Relaxed structures: I4/mcm Hf2Ge(101) on P63/mmc Cr2AlC(10-10)

4 cells of Hf2Ge(101) on 3 of Cr2AlC(10-10), with [10-1] along [1-210]; the film is strained by +0.6% and −4.2% in the plane and +1.4% along its normal. The learned potential PET-MAD placed the film on the substrate, for up to three pairs of terminations. DFT then relaxed up to 6 Å on each side of the interface, with the rest of the substrate held and the rest of the film rigid, and the same atoms of each slab alone.

The interface (30 Al, 30 C, 60 Cr, 24 Ge and 48 Hf atoms), relaxed in r2SCAN+rVV10:
192
Lattice="8.4727 0 0 0 12.6033 0 0 0 38.4" pbc="T T F"
Al 0.001 9.453 6.876
Al 2.826 9.453 6.876
Al 5.65 9.453 6.876
Cr 1.414 7.415 7.767
Cr 4.238 7.415 7.767
Cr 7.062 7.415 7.767
Cr 1.412 11.487 7.769
Cr 4.237 11.487 7.769
Cr 7.061 11.487 7.769
C -0.001 0.086 8.216
C 2.824 0.086 8.216
C 5.648 0.086 8.216
C 0.002 6.215 8.213
C 2.826 6.215 8.213
C 5.65 6.215 8.213
Cr 1.413 1.02 9.164
Cr 4.237 1.02 9.164
Cr 7.062 1.02 9.164
Cr 1.414 5.283 9.166
Cr 4.238 5.283 9.166
Cr 7.063 5.283 9.166
Al 1.413 9.451 9.231
Al 4.237 9.451 9.231
Al 7.062 9.451 9.231
Al 0 3.152 9.829
Al 2.824 3.152 9.829
Al 5.648 3.152 9.829
Cr 0.001 7.343 9.953
Cr 2.825 7.343 9.953
Cr 5.649 7.343 9.953
Cr 0.004 11.563 9.954
Cr 2.828 11.563 9.954
Cr 5.652 11.563 9.954
C 1.414 0.038 10.768
C 4.238 0.038 10.768
C 7.062 0.038 10.768
C 1.413 6.263 10.769
C 4.237 6.263 10.769
C 7.061 6.263 10.769
Cr 0.001 1.098 11.591
Cr 2.825 1.098 11.591
Cr 5.649 1.098 11.591
Cr 0.002 5.206 11.59
Cr 2.826 5.206 11.59
Cr 5.65 5.206 11.59
Al 0 9.45 11.605
Al 2.824 9.45 11.605
Al 5.648 9.45 11.605
Al 1.412 3.148 12.367
Al 4.236 3.148 12.367
Al 7.061 3.148 12.367
Cr 1.413 7.364 12.39
Cr 4.238 7.364 12.39
Cr 7.062 7.364 12.39
Cr 1.415 11.543 12.388
Cr 4.239 11.543 12.388
Cr 7.063 11.543 12.388
C 0 0 13.188
C 2.824 0 13.188
C 5.648 0 13.188
C 0 6.302 13.188
C 2.824 6.302 13.188
C 5.648 6.302 13.188
Cr 4.234 1.044 14.026
Cr 7.062 1.042 14.028
Cr 1.408 1.053 14.041
Cr 1.412 5.24 14.027
Cr 4.237 5.248 14.01
Cr 7.061 5.254 14.017
Al 1.41 9.459 14.035
Al 7.077 9.464 14.048
Al 4.225 9.465 14.056
Al 2.859 3.145 14.746
Al 5.652 3.15 14.739
Al 8.429 3.146 14.762
Cr 0.01 7.4 14.798
Cr 2.821 7.397 14.788
Cr 5.651 7.409 14.775
Cr 0.024 11.539 14.832
Cr 2.793 11.526 14.823
Cr 5.655 11.505 14.783
C 1.412 6.362 15.645
C 4.245 6.374 15.619
C 7.064 6.382 15.633
C 4.219 12.529 15.646
C 1.406 12.589 15.724
C 7.079 12.55 15.658
Cr 5.645 0.992 16.4
Cr 2.844 5.305 16.435
Cr 5.654 5.301 16.415
Cr 8.461 5.279 16.423
Cr 2.856 1.008 16.534
Cr 8.456 1.037 16.585
Al 0.024 9.445 16.619
Al 2.768 9.439 16.587
Al 5.676 9.444 16.551
Al 1.43 3.192 16.949
Al 6.933 3.117 17.112
Al 4.296 3.168 17.064
Cr 4.24 7.404 17.236
Cr 7.087 7.365 17.247
Cr 4.201 11.45 17.233
Cr 7.087 11.501 17.23
Cr 1.397 7.338 17.282
Cr 1.395 11.552 17.328
C 5.628 12.382 18.045
C 5.629 6.468 18.138
C 0.014 6.371 18.22
C 2.85 6.399 18.174
C 2.827 12.365 18.312
C 8.45 12.474 18.297
Cr 4.249 1.011 18.57
Cr 7.013 5.229 18.645
Cr 1.462 5.154 18.657
Cr 4.26 5.176 18.694
Cr 6.911 0.941 18.827
Al 0.016 2.934 19.067
Al 2.801 3.073 19.127
Cr 1.452 0.677 19.407
Al 5.781 3.305 19.778
Hf 3.644 7.609 20.002
Hf 8.336 11.304 20.308
Hf 3.049 11.274 20.478
Ge 1.39 9.013 20.572
Ge 5.728 12.067 20.704
Hf 8.439 5.019 20.826
Ge 5.648 5.8 20.769
Hf 4.075 1.548 21.002
Ge 1.43 2.604 21.161
Hf 7.436 7.929 21.287
Hf 3.184 4.76 21.38
Hf 7.401 1.673 21.461
Hf 1.557 6.884 22.632
Ge 3.204 9.106 22.628
Hf 5.803 9.95 22.587
Hf 1.591 0.368 22.656
Hf 5.782 3.678 22.779
Ge 7.439 12.076 22.962
Ge 7.401 5.871 23.134
Ge 3.153 2.674 23.209
Hf 4.801 6.851 23.225
Hf 0.609 9.94 23.255
Hf 4.889 0.464 23.5
Hf 0.573 3.656 23.528
Hf 7.444 1.676 24.746
Hf 3.216 4.909 24.739
Hf 7.449 8.072 24.684
Hf 3.216 11.116 24.716
Ge 4.865 8.962 25.042
Ge 0.619 5.875 25.119
Ge 0.626 12.083 25.085
Ge 4.843 2.673 25.154
Hf 2.293 8.049 25.425
Hf 6.5 4.87 25.531
Hf 6.504 11.139 25.45
Hf 2.253 1.676 25.551
Hf 4.885 0.488 26.811
Hf 0.649 3.639 26.811
Hf 4.885 6.79 26.811
Hf 0.649 9.941 26.811
Ge 6.526 2.682 27.201
Ge 2.289 5.832 27.201
Ge 6.526 8.983 27.201
Ge 2.289 12.134 27.201
Hf 8.169 0.484 27.564
Hf 3.933 3.635 27.564
Hf 8.169 6.786 27.564
Hf 3.933 9.937 27.564
Hf 2.309 1.711 28.922
Hf 6.545 4.862 28.922
Hf 2.309 8.013 28.922
Hf 6.545 11.164 28.922
Ge 8.195 2.667 29.235
Ge 3.959 5.818 29.235
Ge 8.195 8.969 29.235
Ge 3.959 12.12 29.235
Hf 5.586 1.697 29.698
Hf 1.349 4.848 29.698
Hf 5.586 7.999 29.698
Hf 1.349 11.15 29.698
Hf 8.089 0.486 30.878
Hf 3.852 3.637 30.878
Hf 8.089 6.788 30.878
Hf 3.852 9.939 30.878
Hf 3.056 0.533 31.6
Ge 1.379 2.624 31.579
Hf 7.293 3.684 31.6
Ge 5.616 5.775 31.579
Hf 3.056 6.835 31.6
Ge 1.379 8.926 31.579
Hf 7.293 9.986 31.6
Ge 5.616 12.077 31.579

The strained slab of I4/mcm Hf2Ge(101) alone (24 Ge and 48 Hf atoms), relaxed in r2SCAN+rVV10:
72
Lattice="8.4727 0 0 0 12.6033 0 0 0 24" pbc="T T F"
Hf 4.17 1.766 6.577
Ge 1.526 2.718 6.552
Hf 8.408 4.918 6.576
Ge 5.763 5.869 6.552
Hf 4.17 8.067 6.577
Ge 1.526 9.02 6.552
Hf 8.407 11.219 6.576
Ge 5.762 12.171 6.552
Hf 7.496 1.747 7.266
Hf 3.26 4.898 7.266
Hf 7.496 8.049 7.266
Hf 3.26 11.2 7.266
Hf 1.562 0.548 8.447
Hf 5.799 3.698 8.447
Hf 1.563 6.849 8.447
Hf 5.799 10 8.447
Ge 3.184 2.73 8.905
Ge 7.42 5.881 8.905
Ge 3.184 9.032 8.905
Ge 7.42 12.182 8.905
Hf 4.837 0.532 9.221
Hf 0.601 3.683 9.221
Hf 4.837 6.834 9.221
Hf 0.601 9.985 9.221
Hf 7.463 1.759 10.58
Hf 3.227 4.91 10.58
Hf 7.464 8.061 10.58
Hf 3.227 11.211 10.58
Ge 4.862 2.719 10.929
Ge 0.626 5.87 10.929
Ge 4.862 9.021 10.929
Ge 0.626 12.172 10.929
Hf 2.286 1.747 11.354
Hf 6.522 4.898 11.354
Hf 2.286 8.049 11.354
Hf 6.522 11.2 11.354
Hf 4.887 0.524 12.652
Hf 0.65 3.675 12.652
Hf 4.887 6.826 12.652
Hf 0.65 9.977 12.652
Ge 6.527 2.718 13.043
Ge 2.291 5.869 13.043
Ge 6.527 9.02 13.043
Ge 2.291 12.171 13.043
Hf 8.17 0.521 13.406
Hf 3.934 3.672 13.406
Hf 8.17 6.822 13.406
Hf 3.934 9.973 13.406
Hf 2.31 1.748 14.764
Hf 6.547 4.899 14.764
Hf 2.31 8.049 14.764
Hf 6.547 11.2 14.764
Ge 8.196 2.704 15.077
Ge 3.96 5.855 15.077
Ge 8.196 9.006 15.077
Ge 3.96 12.156 15.077
Hf 5.587 1.734 15.54
Hf 1.351 4.885 15.54
Hf 5.587 8.035 15.54
Hf 1.351 11.186 15.54
Hf 8.09 0.523 16.719
Hf 3.854 3.674 16.719
Hf 8.09 6.825 16.719
Hf 3.854 9.976 16.719
Hf 3.058 0.57 17.441
Ge 1.381 2.661 17.42
Hf 7.294 3.721 17.441
Ge 5.617 5.811 17.42
Hf 3.058 6.871 17.441
Ge 1.381 8.962 17.42
Hf 7.294 10.022 17.441
Ge 5.617 12.113 17.42
